Relaxed crystal structures

Y4O5 (P-43m), relaxed in r2SCAN:
{"group": "P-43m", "cell": {"a": 5.328}, "sites": [["Y", "4e", 0.2627, 0.2627, 0.2627], ["O", "1a", 0, 0, 0], ["O", "1b", 0.5, 0.5, 0.5], ["O", "3c", 0, 0.5, 0.5]]}

Y4O5 (P-3m1), relaxed in r2SCAN:
{"group": "P-3m1", "cell": {"a": 3.694, "c": 12.077}, "sites": [["O", "1a", 0, 0, 0], ["Y", "2d", "1/3", "2/3", 0.1192], ["O", "2d", "2/3", "1/3", 0.1679], ["O", "2d", "1/3", "2/3", 0.3122], ["Y", "2d", "2/3", "1/3", 0.3604]]}

Y4O5 (C2/m), relaxed in r2SCAN:
{"group": "C2/m", "cell": {"a": 13.895, "b": 3.578, "c": 13.359, "beta": 120.75}, "sites": [["Y", "4i", 0.389, 0, 0.0302], ["Y", "4i", 0.1089, 0, 0.7252], ["Y", "4i", 0.8625, 0, 0.7679], ["Y", "4i", 0.6423, 0, 0.5099], ["O", "4i", 0.2259, 0, 0.6553], ["O", "4i", 0.855, 0, 0.5928], ["O", "4i", 0.0525, 0, 0.8524], ["O", "4i", 0.5449, 0, 0.616], ["O", "4i", 0.5799, 0, 0.1155]]}

Y4O5 (Pbca), relaxed in r2SCAN:
{"group": "Pbca", "cell": {"a": 10.698, "b": 10.697, "c": 10.597}, "sites": [["Y", "8c", 0.2499, 0.2598, 0.2554], ["Y", "8c", 0.9761, 0.0001, 0.2508], ["Y", "8c", 0.2477, 0.9627, -0.0045], ["Y", "8c", 0.0083, 0.244, 0.978], ["O", "8c", 0.3941, 0.1522, 0.371], ["O", "8c", 0.3812, 0.3861, 0.1467], ["O", "8c", 0.1476, 0.3884, 0.3879], ["O", "8c", 0.8882, 0.6438, 0.8779], ["O", "8c", 0.8791, 0.881, 0.6498]]}

Y16O23 (P1), no spin, relaxed in r2SCAN:
{"group": "P1", "cell": {"a": 9.197, "b": 9.2, "c": 9.185, "alpha": 109.51, "beta": 109.36, "gamma": 109.48}, "sites": [["Y", "1a", 0.5, 0.5, 0.5], ["Y", "1a", 0.5009, 0.0071, -0.0027], ["Y", "1a", 0.0021, 0.5072, 0.001], ["Y", "1a", -0.0005, 0.007, 0.5003], ["Y", "1a", 0.251, 0.2248, 0.9686], ["Y", "1a", 0.9694, 0.2581, 0.2195], ["Y", "1a", 0.2185, 0.9735, 0.2505], ["Y", "1a", 0.7515, 0.7895, 0.0304], ["Y", "1a", 0.0313, 0.7568, 0.7828], ["Y", "1a", 0.7862, 0.0429, 0.7548], ["Y", "1a", 0.7516, 0.288, 0.5334], ["Y", "1a", 0.5321, 0.7564, 0.2772], ["Y", "1a", 0.2839, 0.5395, 0.7493], ["Y", "1a", 0.2426, 0.7255, 0.4688], ["Y", "1a", 0.4685, 0.2541, 0.7185], ["Y", "1a", 0.718, 0.4749, 0.2511], ["O", "1a", 0.543, 0.5345, 0.7712], ["O", "1a", 0.7708, 0.5462, 0.5318], ["O", "1a", 0.47, 0.2342, 0.4587], ["O", "1a", 0.4591, 0.4791, 0.2338], ["O", "1a", 0.2345, 0.4694, 0.4698], ["O", "1a", 0.7347, 1.0012, 0.9627], ["O", "1a", 0.9601, 0.7355, 0.9912], ["O", "1a", 0.9917, 0.9672, 0.7309], ["O", "1a", 0.2732, 0.0183, 0.0434], ["O", "1a", 0.0452, 0.2803, 0.0133], ["O", "1a", 0.0128, 0.0503, 0.2729], ["O", "1a", 0.7717, 0.736, 0.2589], ["O", "1a", 0.2576, 0.7776, 0.7291], ["O", "1a", 0.733, 0.27, 0.7744], ["O", "1a", 0.2289, 0.2776, 0.7395], ["O", "1a", 0.7392, 0.2341, 0.2708], ["O", "1a", 0.2725, 0.7453, 0.231], ["O", "1a", 0.9662, 0.5154, 0.2373], ["O", "1a", 0.2361, 0.9748, 0.5101], ["O", "1a", 0.5113, 0.2474, 0.9705], ["O", "1a", 0.0329, 0.4954, 0.761], ["O", "1a", 0.7579, 0.034, 0.4902], ["O", "1a", 0.4904, 0.7686, 0.0294]]}

Y4O5 (P-1), relaxed in r2SCAN:
{"group": "P-1", "cell": {"a": 9.246, "b": 9.2, "c": 9.216, "alpha": 109.1, "beta": 109.89, "gamma": 109.61}, "sites": [["Y", "1h", 0.5, 0.5, 0.5], ["Y", "1d", 0.5, 0, 0], ["Y", "1c", 0, 0.5, 0], ["Y", "1b", 0, 0, 0.5], ["Y", "2i", 0.2607, 0.2254, 0.979], ["Y", "2i", 0.9685, 0.2511, 0.2296], ["Y", "2i", 0.2357, 0.9773, 0.2524], ["Y", "2i", 0.7544, 0.2829, 0.536], ["Y", "2i", 0.5325, 0.7505, 0.281], ["Y", "2i", 0.2769, 0.5281, 0.7487], ["O", "2i", 0.5236, 0.7664, 0.537], ["O", "2i", 0.5348, 0.5284, 0.7686], ["O", "2i", 0.7719, 0.5395, 0.5284], ["O", "2i", 0.27, 0.0046, 0.0331], ["O", "2i", 0.7723, 0.7346, 0.257], ["O", "2i", 0.2629, 0.7709, 0.7275], ["O", "2i", 0.733, 0.26, 0.7763], ["O", "2i", 0.9691, 0.5024, 0.2341], ["O", "2i", 0.2377, 0.9723, 0.5038], ["O", "2i", 0.5131, 0.2412, 0.9709]]}

Y4O5 (C2), relaxed in r2SCAN:
{"group": "C2", "cell": {"a": 15.015, "b": 10.649, "c": 10.627, "beta": 134.83}, "sites": [["Y", "2a", 0, 0, 0], ["Y", "2a", 0, 0.4973, 0], ["Y", "2b", 0, 0.0604, 0.5], ["Y", "2b", 0, 0.5622, 0.5], ["Y", "4c", 0.0281, 0.2799, 0.783], ["Y", "4c", 0.0323, 0.7785, 0.2841], ["Y", "4c", 0.2419, 0.5198, 0.4702], ["Y", "4c", 0.2431, 0.7789, 0.2432], ["Y", "4c", 0.2449, 0.0329, 0.0222], ["Y", "4c", 0.2499, 0.7781, 0.7503], ["O", "4c", 0.1101, 0.1501, 0.0107], ["O", "4c", 0.1112, 0.6481, 0.2122], ["O", "4c", 0.1111, 0.9091, 0.5135], ["O", "4c", 0.1165, 0.3763, 0.2496], ["O", "4c", 0.1208, 0.6752, 0.7629], ["O", "4c", 0.1235, 0.8777, 0.981], ["O", "4c", 0.1459, 0.917, 0.2743], ["O", "4c", 0.1469, 0.1447, 0.7723], ["O", "4c", 0.149, 0.6407, 0.5207], ["O", "4c", 0.1522, 0.4199, 0.0197]]}

Y4O5 (P-3m1), relaxed in r2SCAN:
{"group": "P-3m1", "cell": {"a": 3.661, "c": 82.366}, "sites": [["O", "1a", 0, 0, 0], ["Y", "2d", "1/3", "2/3", 0.0177], ["O", "2d", "2/3", "1/3", 0.025], ["O", "2d", "1/3", "2/3", 0.0459], ["Y", "2d", "2/3", "1/3", 0.0532], ["O", "2c", 0, 0, 0.0709], ["Y", "2d", "1/3", "2/3", 0.0886], ["O", "2d", "2/3", "1/3", 0.0959], ["O", "2d", "1/3", "2/3", 0.1168], ["Y", "2d", "2/3", "1/3", 0.1241], ["O", "2c", 0, 0, 0.1418], ["Y", "2d", "1/3", "2/3", 0.1595], ["O", "2d", "2/3", "1/3", 0.1668], ["O", "2d", "1/3", "2/3", 0.1877], ["Y", "2d", "2/3", "1/3", 0.195], ["O", "2c", 0, 0, 0.2127], ["Y", "2d", "1/3", "2/3", 0.2304], ["O", "2d", "2/3", "1/3", 0.2377], ["O", "2d", "1/3", "2/3", 0.2585], ["Y", "2d", "2/3", "1/3", 0.2659], ["O", "2c", 0, 0, 0.2836], ["Y", "2d", "1/3", "2/3", 0.3012], ["O", "2d", "2/3", "1/3", 0.3086], ["O", "2d", "1/3", "2/3", 0.3294], ["Y", "2d", "2/3", "1/3", 0.3368], ["O", "2c", 0, 0, 0.3544], ["Y", "2d", "1/3", "2/3", 0.3721], ["O", "2d", "2/3", "1/3", 0.3794], ["O", "2d", "1/3", "2/3", 0.4008], ["Y", "2d", "2/3", "1/3", 0.4079], ["Y", "2d", "1/3", "2/3", 0.447], ["Y", "2d", "2/3", "1/3", 0.482]]}

Y4O5 (C2/m), relaxed in r2SCAN:
{"group": "C2/m", "cell": {"a": 13.861, "b": 3.51, "c": 39.796, "beta": 93.8}, "sites": [["Y", "4i", 0.6021, 0, 0.1041], ["Y", "4i", 0.6805, 0, 0.0291], ["Y", "4i", 0.9539, 0, 0.04], ["Y", "4i", 0.3292, 0, 0.1094], ["Y", "4i", 0.2508, 0, 0.1843], ["Y", "4i", 0.9773, 0, 0.1734], ["Y", "4i", 0.5337, 0, 0.3173], ["Y", "4i", 0.6119, 0, 0.2426], ["Y", "4i", 0.8851, 0, 0.2535], ["Y", "4i", 0.2611, 0, 0.3231], ["Y", "4i", 0.1832, 0, 0.3976], ["Y", "4i", 0.9141, 0, 0.3862], ["Y", "4i", 0.5503, 0, 0.4581], ["Y", "4i", 0.8124, 0, 0.4712], ["O", "2b", 0, 0.5, 0], ["O", "4i", 0.1086, 0, 0.0603], ["O", "4i", 0.8232, 0, 0.0063], ["O", "4i", 0.7681, 0, 0.0803], ["O", "4i", 0.4476, 0, 0.0732], ["O", "4i", 0.8227, 0, 0.1531], ["O", "4i", 0.1081, 0, 0.2071], ["O", "4i", 0.1633, 0, 0.1331], ["O", "4i", 0.4837, 0, 0.1403], ["O", "4i", 0.0397, 0, 0.2737], ["O", "4i", 0.7546, 0, 0.2198], ["O", "4i", 0.6986, 0, 0.2939], ["O", "4i", 0.3789, 0, 0.2868], ["O", "4i", 0.4312, 0, 0.2135], ["O", "4i", 0.7552, 0, 0.3663], ["O", "4i", 0.0434, 0, 0.4222], ["O", "4i", 0.0924, 0, 0.3469], ["O", "4i", 0.415, 0, 0.3537]]}

Y4O5 (P-1), relaxed in r2SCAN:
{"group": "P-1", "cell": {"a": 10.65, "b": 10.639, "c": 10.631, "alpha": 89.88, "beta": 90, "gamma": 89.78}, "sites": [["Y", "2i", 0.2463, 0.252, 0.2519], ["Y", "2i", 0.2518, 0.7531, 0.749], ["Y", "2i", 0.7515, 0.2526, 0.7541], ["Y", "2i", 0.7535, 0.7518, 0.251], ["Y", "2i", 0.9719, 0.0011, 0.2498], ["Y", "2i", 0.247, 0.9694, -0.0016], ["Y", "2i", 0.0016, 0.2485, 0.9714], ["Y", "2i", 0.5244, 0.0029, 0.7498], ["Y", "2i", 0.7516, 0.5311, -0.0013], ["Y", "2i", 0.0002, 0.7517, 0.5272], ["Y", "2i", 0.0302, 0.5028, 0.2495], ["Y", "2i", 0.2489, 0.0316, 0.5003], ["Y", "2i", 0.5095, 0.2532, 0.0273], ["Y", "2i", 0.472, 0.5047, 0.7467], ["Y", "2i", 0.7473, 0.4715, 0.5041], ["Y", "2i", 0.5049, 0.7458, 0.4734], ["O", "2i", 0.3894, 0.148, 0.3749], ["O", "2i", 0.3802, 0.3836, 0.1486], ["O", "2i", 0.1465, 0.38, 0.3903], ["O", "2i", 0.1099, 0.8493, 0.8782], ["O", "2i", 0.8804, 0.111, 0.852], ["O", "2i", 0.853, 0.8831, 0.1123], ["O", "2i", 0.8886, 0.349, 0.6222], ["O", "2i", 0.6218, 0.8886, 0.3516], ["O", "2i", 0.3469, 0.6198, 0.8888], ["O", "2i", 0.8918, 0.6468, 0.8775], ["O", "2i", 0.88, 0.8887, 0.6471], ["O", "2i", 0.6142, 0.3483, 0.3817], ["O", "2i", 0.3814, 0.6131, 0.3482], ["O", "2i", 0.348, 0.3811, 0.6136], ["O", "2i", 0.1088, 0.1502, 0.6218], ["O", "2i", 0.6186, 0.112, 0.1505], ["O", "2i", 0.1501, 0.6209, 0.1077], ["O", "2i", 0.3868, 0.8534, 0.1214], ["O", "2i", 0.1216, 0.3877, 0.8517], ["O", "2i", 0.8506, 0.1204, 0.3909]]}

Y4O5 (Pbca), relaxed in r2SCAN+rVV10:
{"group": "Pbca", "cell": {"a": 10.671, "b": 10.668, "c": 10.571}, "sites": [["Y", "8c", 0.2499, 0.2595, 0.2553], ["Y", "8c", 0.9763, 0, 0.2509], ["Y", "8c", 0.2478, 0.9633, -0.0044], ["Y", "8c", 0.0081, 0.2442, 0.978], ["O", "8c", 0.3942, 0.1521, 0.371], ["O", "8c", 0.3811, 0.3862, 0.1467], ["O", "8c", 0.1475, 0.3882, 0.3879], ["O", "8c", 0.8883, 0.6438, 0.8779], ["O", "8c", 0.879, 0.8813, 0.6499]]}

Y4O5 (P2), relaxed in r2SCAN+rVV10:
{"group": "P2", "cell": {"a": 10.642, "b": 10.59, "c": 10.629, "beta": 90.72}, "sites": [["Y", "1a", 0, 0.9719, 0], ["Y", "1a", 0, 0.4689, 0], ["Y", "1c", 0.5, 0.539, 0], ["Y", "1c", 0.5, 0.0459, 0], ["Y", "1b", 0, 0.0419, 0.5], ["Y", "1b", 0, 0.5356, 0.5], ["Y", "1d", 0.5, 0.479, 0.5], ["Y", "1d", 0.5, 0.98, 0.5], ["Y", "2e", -0.0122, 0.2559, 0.2472], ["Y", "2e", 0.0027, 0.7611, 0.2648], ["Y", "2e", 0.4956, 0.2616, 0.2509], ["Y", "2e", 0.4993, 0.7617, 0.2517], ["Y", "2e", 0.7498, 0.2591, 0.9764], ["Y", "2e", 0.7491, 0.2598, 0.4736], ["Y", "2e", 0.7466, 0.7586, 0.5287], ["Y", "2e", 0.7349, 0.7654, 0.025], ["Y", "2e", 0.7179, 0.015, 0.2504], ["Y", "2e", 0.2248, 0.0121, 0.2558], ["Y", "2e", 0.7735, 0.5098, 0.257], ["Y", "2e", 0.2776, 0.5097, 0.2463], ["O", "2e", 0.1266, 0.3887, 0.1513], ["O", "2e", 0.8974, 0.3868, 0.3906], ["O", "2e", 0.1342, 0.1633, 0.3726], ["O", "2e", 0.6332, 0.1677, 0.1231], ["O", "2e", 0.5951, 0.8925, 0.1134], ["O", "2e", 0.3635, 0.6592, 0.1196], ["O", "2e", 0.6274, 0.4019, 0.3516], ["O", "2e", 0.1043, 0.8875, 0.3956], ["O", "2e", 0.3703, 0.9006, 0.3508], ["O", "2e", 0.3988, 0.3908, 0.1082], ["O", "2e", 0.8607, 0.659, 0.3789], ["O", "2e", 0.8631, 0.1216, 0.3584], ["O", "2e", 0.8525, 0.3761, 0.1215], ["O", "2e", 0.1289, 0.6156, 0.3532], ["O", "2e", 0.3572, 0.3614, 0.3778], ["O", "2e", 0.4012, 0.6302, 0.3896], ["O", "2e", 0.3656, 0.124, 0.1518], ["O", "2e", 0.6383, 0.8604, 0.3803], ["O", "2e", 0.5969, 0.1324, 0.3918], ["O", "2e", 0.6313, 0.6228, 0.1496]]}

Y4O5 (I212121), relaxed in r2SCAN+rVV10:
{"group": "I2_12_12_1", "cell": {"a": 10.56, "b": 10.638, "c": 10.628}, "sites": [["Y", "8d", 0.2492, 0.2542, 0.2493], ["Y", "4a", 0.9712, 0, 0.25], ["Y", "4a", 0.4801, 0, 0.25], ["Y", "4b", 0.25, 0.9771, 0], ["Y", "4b", 0.25, 0.4729, 0], ["Y", "4c", 0, 0.25, 0.9654], ["Y", "4c", 0, 0.25, 0.4631], ["O", "8d", 0.3759, 0.3909, 0.1476], ["O", "8d", 0.148, 0.3808, 0.386], ["O", "8d", 0.6067, 0.8487, 0.6202], ["O", "8d", 0.6255, 0.609, 0.853], ["O", "8d", 0.8497, 0.6197, 0.616]]}

Y4O5 (C2), relaxed in r2SCAN+rVV10:
{"group": "C2", "cell": {"a": 15.015, "b": 10.586, "c": 10.649, "beta": 134.74}, "sites": [["Y", "2a", 0, 0.9855, 0], ["Y", "2a", 0, 0.47, 0], ["Y", "2b", 0, 0.5252, 0.5], ["Y", "2b", 0, 0.0244, 0.5], ["Y", "4c", 0.2497, 0.2478, 0.2511], ["Y", "4c", 0.2564, 0.7415, 0.2554], ["Y", "4c", 0.9695, 0.2473, 0.2189], ["Y", "4c", 0.0294, 0.7427, 0.2847], ["Y", "4c", 0.2506, -0.0001, 0.5327], ["Y", "4c", 0.256, 0.002, 0.0321], ["O", "4c", 0.149, 0.3895, 0.0211], ["O", "4c", 0.1194, 0.1485, 0.4814], ["O", "4c", 0.1118, 0.8754, 0.5097], ["O", "4c", 0.1169, 0.6476, 0.7511], ["O", "4c", 0.1108, 0.3751, 0.7128], ["O", "4c", 0.1197, 0.3486, 0.26], ["O", "4c", 0.1489, 0.1044, 0.7768], ["O", "4c", 0.1489, 0.6064, 0.5173], ["O", "4c", 0.1133, 0.1193, 0.0115], ["O", "4c", 0.1127, 0.6209, 0.2136]]}

Y4O5 (P2), relaxed in r2SCAN:
{"group": "P2", "cell": {"a": 10.669, "b": 10.619, "c": 10.657, "beta": 90.72}, "sites": [["Y", "1a", 0, 0.9719, 0], ["Y", "1a", 0, 0.468, 0], ["Y", "1c", 0.5, 0.5395, 0], ["Y", "1c", 0.5, 0.0464, 0], ["Y", "1b", 0, 0.0424, 0.5], ["Y", "1b", 0, 0.5361, 0.5], ["Y", "1d", 0.5, 0.4794, 0.5], ["Y", "1d", 0.5, 0.9803, 0.5], ["Y", "2e", -0.0121, 0.2563, 0.2475], ["Y", "2e", 0.0028, 0.7614, 0.2652], ["Y", "2e", 0.4955, 0.2621, 0.2509], ["Y", "2e", 0.4992, 0.7621, 0.2517], ["Y", "2e", 0.7495, 0.2596, 0.9765], ["Y", "2e", 0.749, 0.2602, 0.4734], ["Y", "2e", 0.7465, 0.7591, 0.5287], ["Y", "2e", 0.7345, 0.7658, 0.0254], ["Y", "2e", 0.7176, 0.0155, 0.2505], ["Y", "2e", 0.2248, 0.0124, 0.2559], ["Y", "2e", 0.7736, 0.51, 0.2571], ["Y", "2e", 0.2777, 0.5101, 0.2463], ["O", "2e", 0.1268, 0.3887, 0.1512], ["O", "2e", 0.8973, 0.3873, 0.3907], ["O", "2e", 0.1341, 0.1635, 0.3728], ["O", "2e", 0.6329, 0.168, 0.1229], ["O", "2e", 0.595, 0.893, 0.1136], ["O", "2e", 0.3637, 0.6596, 0.1194], ["O", "2e", 0.6275, 0.4023, 0.3517], ["O", "2e", 0.1043, 0.8878, 0.3957], ["O", "2e", 0.3702, 0.901, 0.3509], ["O", "2e", 0.3989, 0.3914, 0.1084], ["O", "2e", 0.8608, 0.6592, 0.379], ["O", "2e", 0.8629, 0.1222, 0.3585], ["O", "2e", 0.8525, 0.3762, 0.1217], ["O", "2e", 0.129, 0.6161, 0.3532], ["O", "2e", 0.3573, 0.3618, 0.3778], ["O", "2e", 0.4011, 0.6306, 0.3895], ["O", "2e", 0.3654, 0.1246, 0.1519], ["O", "2e", 0.638, 0.8607, 0.3805], ["O", "2e", 0.5969, 0.1327, 0.3917], ["O", "2e", 0.6314, 0.6232, 0.1497]]}

Y2O3 (C2/m), no spin, relaxed in r2SCAN:
{"group": "C2/m", "cell": {"a": 13.946, "b": 3.489, "c": 8.612, "beta": 100.2}, "sites": [["Y", "4i", 0.6353, 0, 0.4876], ["Y", "4i", 0.6906, 0, 0.137], ["Y", "4i", 0.9671, 0, 0.1866], ["O", "4i", 0.1276, 0, 0.2824], ["O", "4i", 0.8254, 0, 0.0302], ["O", "4i", 0.7935, 0, 0.3766], ["O", "4i", 0.4709, 0, 0.3431], ["O", "2b", 0, 0.5, 0]]}

Y4O5 (C2/m), relaxed in r2SCAN+rVV10:
{"group": "C2/m", "cell": {"a": 13.793, "b": 3.504, "c": 39.692, "beta": 93.67}, "sites": [["Y", "4i", 0.602, 0, 0.1041], ["Y", "4i", 0.6802, 0, 0.0291], ["Y", "4i", 0.9535, 0, 0.0401], ["Y", "4i", 0.3292, 0, 0.1094], ["Y", "4i", 0.251, 0, 0.1844], ["Y", "4i", 0.9776, 0, 0.1734], ["Y", "4i", 0.5336, 0, 0.3174], ["Y", "4i", 0.6115, 0, 0.2426], ["Y", "4i", 0.8845, 0, 0.2537], ["Y", "4i", 0.2609, 0, 0.3233], ["Y", "4i", 0.1836, 0, 0.3978], ["Y", "4i", 0.9147, 0, 0.3862], ["Y", "4i", 0.5503, 0, 0.4584], ["Y", "4i", 0.8125, 0, 0.4711], ["O", "2b", 0, 0.5, 0], ["O", "4i", 0.1088, 0, 0.0605], ["O", "4i", 0.8232, 0, 0.0063], ["O", "4i", 0.7686, 0, 0.0802], ["O", "4i", 0.4479, 0, 0.0733], ["O", "4i", 0.8224, 0, 0.153], ["O", "4i", 0.108, 0, 0.2072], ["O", "4i", 0.1626, 0, 0.1333], ["O", "4i", 0.4833, 0, 0.1402], ["O", "4i", 0.0398, 0, 0.274], ["O", "4i", 0.7545, 0, 0.2198], ["O", "4i", 0.699, 0, 0.2938], ["O", "4i", 0.379, 0, 0.2869], ["O", "4i", 0.4311, 0, 0.2135], ["O", "4i", 0.7548, 0, 0.3663], ["O", "4i", 0.0434, 0, 0.4224], ["O", "4i", 0.0915, 0, 0.3473], ["O", "4i", 0.4145, 0, 0.3537]]}

Y4O5 (I4cm), relaxed in r2SCAN:
{"group": "I4cm", "cell": {"a": 10.616, "c": 10.687}, "sites": [["Y", "4a", 0, 0, 0], ["Y", "4b", 0.5, 0, 0.072], ["Y", "8c", 0.2341, 0.7341, 0.0387], ["Y", "16d", 0.0157, 0.2506, 0.29], ["O", "8c", 0.1037, 0.6037, 0.9195], ["O", "8c", 0.1306, 0.6306, 0.1931], ["O", "8c", 0.1404, 0.6404, 0.6506], ["O", "16d", 0.1261, 0.1487, 0.9079]]}

Y4O5 (Iba2), no spin, relaxed in r2SCAN:
{"group": "Iba2", "cell": {"a": 10.689, "b": 10.589, "c": 10.661}, "sites": [["Y", "4a", 0, 0, 0.005], ["Y", "4b", 0, 0.5, 0.0799], ["Y", "8c", 0.2256, 0.7426, 0.0471], ["Y", "8c", 0.0076, 0.2506, 0.2984], ["Y", "8c", 0.7472, 0.0228, 0.2995], ["O", "8c", 0.0999, 0.607, 0.9278], ["O", "8c", 0.1361, 0.6258, 0.1995], ["O", "8c", 0.1332, 0.6485, 0.6582], ["O", "8c", 0.1278, 0.1493, 0.9257], ["O", "8c", 0.8546, 0.1244, 0.9052]]}

Y4O5 (P2), no spin, relaxed in r2SCAN:
{"group": "P2", "cell": {"a": 10.691, "b": 10.589, "c": 10.678, "beta": 90.49}, "sites": [["Y", "1a", 0, 0.9528, 0], ["Y", "1a", 0, 0.4647, 0], ["Y", "1c", 0.5, 0.5296, 0], ["Y", "1c", 0.5, 0.038, 0], ["Y", "1b", 0, 0.0358, 0.5], ["Y", "1b", 0, 0.5265, 0.5], ["Y", "1d", 0.5, 0.4704, 0.5], ["Y", "1d", 0.5, 0.9719, 0.5], ["Y", "2e", -0.0106, 0.2481, 0.2458], ["Y", "2e", 0.0046, 0.7503, 0.2665], ["Y", "2e", 0.4968, 0.254, 0.2505], ["Y", "2e", 0.5002, 0.7529, 0.252], ["Y", "2e", 0.7508, 0.2512, 0.9753], ["Y", "2e", 0.7492, 0.2525, 0.4722], ["Y", "2e", 0.7462, 0.7509, 0.5295], ["Y", "2e", 0.7336, 0.7545, 0.0245], ["Y", "2e", 0.7171, 0.0071, 0.2508], ["Y", "2e", 0.227, 0.008, 0.2587], ["Y", "2e", 0.7752, 0.502, 0.2561], ["Y", "2e", 0.2782, 0.5011, 0.2463], ["O", "2e", 0.1268, 0.3824, 0.1508], ["O", "2e", 0.8975, 0.3794, 0.3901], ["O", "2e", 0.1336, 0.1567, 0.3748], ["O", "2e", 0.6351, 0.1585, 0.1226], ["O", "2e", 0.5959, 0.8843, 0.1127], ["O", "2e", 0.3654, 0.651, 0.1201], ["O", "2e", 0.628, 0.3945, 0.3514], ["O", "2e", 0.1046, 0.8809, 0.3945], ["O", "2e", 0.3718, 0.8918, 0.3514], ["O", "2e", 0.3991, 0.3823, 0.1095], ["O", "2e", 0.8616, 0.6518, 0.3795], ["O", "2e", 0.863, 0.1131, 0.3574], ["O", "2e", 0.8545, 0.3667, 0.1212], ["O", "2e", 0.1296, 0.6073, 0.3543], ["O", "2e", 0.358, 0.3524, 0.378], ["O", "2e", 0.4012, 0.6218, 0.3896], ["O", "2e", 0.368, 0.1147, 0.1521], ["O", "2e", 0.6396, 0.8518, 0.3799], ["O", "2e", 0.597, 0.1243, 0.3916], ["O", "2e", 0.6316, 0.6136, 0.1488]]}
